Relaxed structures: Fm-3m PbTe(110) on P2/c MgWO4(010)

3 cells of PbTe(110) on 4 of MgWO4(010), with [1-10] along [100]; the film is strained by +1.4% and +0.4% in the plane and −0.8% along its normal. The learned potential PET-MAD placed the film on the substrate, for up to three pairs of terminations. DFT then relaxed up to 6 Å on each side of the interface, with the rest of the substrate held and the rest of the film rigid, and the same atoms of each slab alone.

The interface (32 Mg, 128 O, 30 Pb, 30 Te and 32 W atoms), relaxed in r2SCAN+rVV10:
252
Lattice="4.658 0 0 0.1501 19.63 0 0 0 57.6" pbc="T T F"
O 3.467 2.796 6.525
O 1.235 4.578 6.522
O 3.505 7.704 6.525
O 1.273 9.485 6.522
O 3.542 12.611 6.525
O 1.31 14.393 6.522
O 3.58 17.519 6.525
O 1.348 19.3 6.522
Mg 4.661 1.234 7.071
Mg 4.698 6.141 7.071
Mg 4.736 11.049 7.071
Mg 4.773 15.957 7.071
W 2.349 3.686 7.584
W 2.386 8.594 7.584
W 2.424 13.501 7.584
W 2.462 18.409 7.584
O 3.353 0.274 8.104
O 1.312 2.193 8.106
O 3.391 5.181 8.104
O 1.349 7.1 8.106
O 3.428 10.089 8.104
O 1.387 12.008 8.106
O 3.466 14.996 8.104
O 1.424 16.915 8.106
O 3.372 2.739 9.288
O 1.337 4.63 9.284
O 3.409 7.646 9.288
O 1.375 9.537 9.284
O 3.446 12.553 9.288
O 1.412 14.445 9.284
O 3.484 17.461 9.288
O 1.45 19.352 9.284
W 2.339 1.23 9.755
W 2.376 6.137 9.755
W 2.414 11.044 9.755
W 2.451 15.952 9.755
Mg 0.028 3.682 10.547
Mg 0.066 8.589 10.547
Mg 0.103 13.497 10.547
Mg 0.141 18.404 10.547
O 3.526 0.475 10.857
O 1.146 1.978 10.856
O 3.563 5.383 10.857
O 1.184 6.886 10.856
O 3.601 10.29 10.857
O 1.221 11.793 10.856
O 3.638 15.198 10.857
O 1.259 16.701 10.856
O 3.554 2.936 12.216
O 1.161 4.426 12.216
O 3.591 7.843 12.216
O 1.198 9.333 12.216
O 3.629 12.751 12.216
O 1.236 14.241 12.216
O 3.666 17.658 12.216
O 1.273 19.148 12.216
Mg 0.009 1.227 12.493
Mg 0.047 6.134 12.493
Mg 0.084 11.042 12.493
Mg 0.122 15.949 12.493
W 2.357 3.681 13.325
W 2.395 8.588 13.325
W 2.432 13.496 13.325
W 2.47 18.403 13.325
O 3.345 0.318 13.753
O 1.331 2.136 13.753
O 3.383 5.225 13.753
O 1.369 7.044 13.753
O 3.42 10.133 13.753
O 1.407 11.951 13.753
O 3.458 15.04 13.753
O 1.444 16.859 13.753
O 3.364 2.771 14.964
O 1.35 4.59 14.964
O 3.401 7.679 14.964
O 1.388 9.497 14.964
O 3.439 12.586 14.964
O 1.425 14.405 14.964
O 3.477 17.494 14.964
O 1.463 19.312 14.964
W 2.338 1.227 15.391
W 2.376 6.134 15.391
W 2.413 11.042 15.391
W 2.451 15.949 15.391
Mg 0.028 3.681 16.223
Mg 0.066 8.588 16.223
Mg 0.103 13.496 16.223
Mg 0.141 18.403 16.223
O 3.535 0.482 16.5
O 1.142 1.972 16.5
O 3.572 5.389 16.5
O 1.179 6.88 16.5
O 3.61 10.297 16.5
O 1.217 11.787 16.5
O 3.647 15.204 16.5
O 1.254 16.695 16.5
O 3.554 2.936 17.867
O 1.161 4.426 17.867
O 3.591 7.843 17.867
O 1.198 9.333 17.867
O 3.629 12.751 17.867
O 1.236 14.241 17.867
O 3.666 17.658 17.867
O 1.273 19.148 17.867
Mg 0.009 1.227 18.145
Mg 0.047 6.134 18.145
Mg 0.084 11.042 18.145
Mg 0.122 15.949 18.145
W 2.357 3.681 18.977
W 2.395 8.588 18.977
W 2.432 13.496 18.977
W 2.47 18.403 18.977
O 3.345 0.318 19.404
O 1.331 2.136 19.404
O 3.383 5.225 19.404
O 1.369 7.044 19.404
O 3.42 10.133 19.404
O 1.407 11.951 19.404
O 3.458 15.04 19.404
O 1.444 16.859 19.404
O 3.364 2.771 20.615
O 1.35 4.59 20.615
O 3.401 7.679 20.615
O 1.388 9.497 20.615
O 3.439 12.586 20.615
O 1.425 14.405 20.615
O 3.477 17.494 20.615
O 1.463 19.312 20.615
W 2.338 1.227 21.042
W 2.376 6.134 21.042
W 2.413 11.042 21.042
W 2.451 15.949 21.042
Mg 0.028 3.681 21.874
Mg 0.066 8.588 21.874
Mg 0.103 13.496 21.874
Mg 0.141 18.403 21.874
O 3.535 0.482 22.151
O 1.142 1.972 22.151
O 3.572 5.389 22.151
O 1.179 6.88 22.151
O 3.61 10.297 22.151
O 1.217 11.787 22.151
O 3.647 15.204 22.151
O 1.254 16.695 22.151
O 3.597 12.727 23.497
O 1.223 14.237 23.488
O 3.676 17.656 23.483
O 1.305 19.172 23.491
O 3.575 2.961 23.559
O 1.191 4.436 23.57
O 3.568 7.837 23.581
O 1.185 9.307 23.565
Mg 0.042 1.247 23.817
Mg 4.71 11.021 23.823
Mg 4.776 15.944 23.796
Mg 0.052 6.138 23.853
W 2.412 13.486 24.592
W 2.485 18.404 24.585
W 2.377 3.688 24.675
W 2.376 8.581 24.686
O 3.447 15 25.033
O 1.439 16.9 25.027
O 3.417 0.275 25.067
O 1.397 2.14 25.089
O 3.403 5.22 25.146
O 3.367 10.125 25.104
O 1.341 11.984 25.072
O 1.369 7.042 25.152
O 3.387 12.57 26.236
O 1.366 14.481 26.197
O 3.518 17.415 26.192
O 1.519 19.329 26.225
O 3.462 2.706 26.317
O 1.311 9.546 26.331
O 1.377 4.577 26.366
O 3.403 7.671 26.382
W 2.44 15.948 26.712
W 2.448 1.178 26.755
W 2.4 6.122 26.83
W 2.322 11.083 26.772
Mg 4.722 13.533 27.237
Mg 0.175 18.366 27.203
Mg 0.07 3.62 27.51
Mg 4.704 8.637 27.534
O 1.282 1.981 27.801
O 3.48 10.283 27.828
O 3.524 15.046 27.784
O 1.353 16.858 27.779
O 3.524 0.259 27.865
O 3.532 5.284 27.93
O 1.242 6.932 27.925
O 1.235 12.005 27.865
Pb 0.236 6.173 30.546
Te 0.25 9.195 30.525
Te 0.047 2.817 30.58
Te 0.292 15.691 30.618
Pb 0.258 19.439 30.555
Pb 0.252 12.669 30.706
Pb 2.569 9.234 32.646
Pb 2.606 15.808 32.633
Te 2.634 19.092 32.597
Pb 2.437 2.792 32.693
Te 2.537 5.979 32.681
Te 2.544 12.474 32.738
Te 0.154 2.713 35.075
Pb 0.179 5.985 35.075
Te 0.204 9.257 35.075
Pb 0.229 12.528 35.075
Te 0.254 15.8 35.075
Pb 0.279 19.072 35.075
Pb 2.483 2.713 37.357
Te 2.508 5.985 37.357
Pb 2.533 9.257 37.357
Te 2.558 12.528 37.357
Pb 2.583 15.8 37.357
Te 2.608 19.072 37.357
Te 0.154 2.713 39.639
Pb 0.179 5.985 39.639
Te 0.204 9.257 39.639
Pb 0.229 12.528 39.639
Te 0.254 15.8 39.639
Pb 0.279 19.072 39.639
Pb 2.483 2.713 41.921
Te 2.508 5.985 41.921
Pb 2.533 9.257 41.921
Te 2.558 12.528 41.921
Pb 2.583 15.8 41.921
Te 2.608 19.072 41.921
Te 0.154 2.713 44.203
Pb 0.179 5.985 44.203
Te 0.204 9.257 44.203
Pb 0.229 12.528 44.203
Te 0.254 15.8 44.203
Pb 0.279 19.072 44.203
Pb 2.483 2.713 46.484
Te 2.508 5.985 46.484
Pb 2.533 9.257 46.484
Te 2.558 12.528 46.484
Pb 2.583 15.8 46.484
Te 2.608 19.072 46.484
Te 0.153 2.691 48.879
Te 0.203 9.234 48.879
Te 0.254 15.777 48.879
Pb 0.177 5.988 48.994
Pb 0.227 12.531 48.994
Pb 0.277 19.074 48.994
Pb 2.488 2.885 50.909
Pb 2.538 9.428 50.909
Pb 2.588 15.972 50.909
Te 2.505 5.896 51.081
Te 2.555 12.44 51.081
Te 2.605 18.983 51.081

The strained slab of Fm-3m PbTe(110) alone (30 Pb and 30 Te atoms), relaxed in r2SCAN+rVV10:
60
Lattice="4.658 0 0 0.1501 19.63 0 0 0 34.56" pbc="T T F"
Te 0.165 2.666 6.984
Te 0.211 9.209 6.983
Te 0.262 15.751 6.976
Pb 0.197 6.2 7.149
Pb 0.245 12.744 7.147
Pb 0.295 19.285 7.144
Pb 2.499 2.731 9.069
Pb 2.546 9.275 9.068
Pb 2.596 15.818 9.064
Te 2.522 5.976 9.178
Te 2.57 12.52 9.178
Te 2.622 19.062 9.177
Te 0.167 2.733 11.578
Pb 0.192 6.005 11.578
Te 0.217 9.277 11.578
Pb 0.242 12.549 11.578
Te 0.267 15.82 11.578
Pb 0.292 19.092 11.578
Pb 2.496 2.733 13.86
Te 2.521 6.005 13.86
Pb 2.546 9.277 13.86
Te 2.571 12.549 13.86
Pb 2.596 15.82 13.86
Te 2.621 19.092 13.86
Te 0.167 2.733 16.142
Pb 0.192 6.005 16.142
Te 0.217 9.277 16.142
Pb 0.242 12.549 16.142
Te 0.267 15.82 16.142
Pb 0.292 19.092 16.142
Pb 2.496 2.733 18.424
Te 2.521 6.005 18.424
Pb 2.546 9.277 18.424
Te 2.571 12.549 18.424
Pb 2.596 15.82 18.424
Te 2.621 19.092 18.424
Te 0.167 2.733 20.706
Pb 0.192 6.005 20.706
Te 0.217 9.277 20.706
Pb 0.242 12.549 20.706
Te 0.267 15.82 20.706
Pb 0.292 19.092 20.706
Pb 2.496 2.733 22.988
Te 2.521 6.005 22.988
Pb 2.546 9.277 22.988
Te 2.571 12.549 22.988
Pb 2.596 15.82 22.988
Te 2.621 19.092 22.988
Te 0.167 2.711 25.382
Te 0.217 9.254 25.382
Te 0.267 15.798 25.382
Pb 0.191 6.008 25.497
Pb 0.241 12.551 25.497
Pb 0.291 19.095 25.497
Pb 2.501 2.905 27.413
Pb 2.551 9.449 27.413
Pb 2.602 15.992 27.413
Te 2.518 5.916 27.584
Te 2.568 12.46 27.584
Te 2.618 19.003 27.584
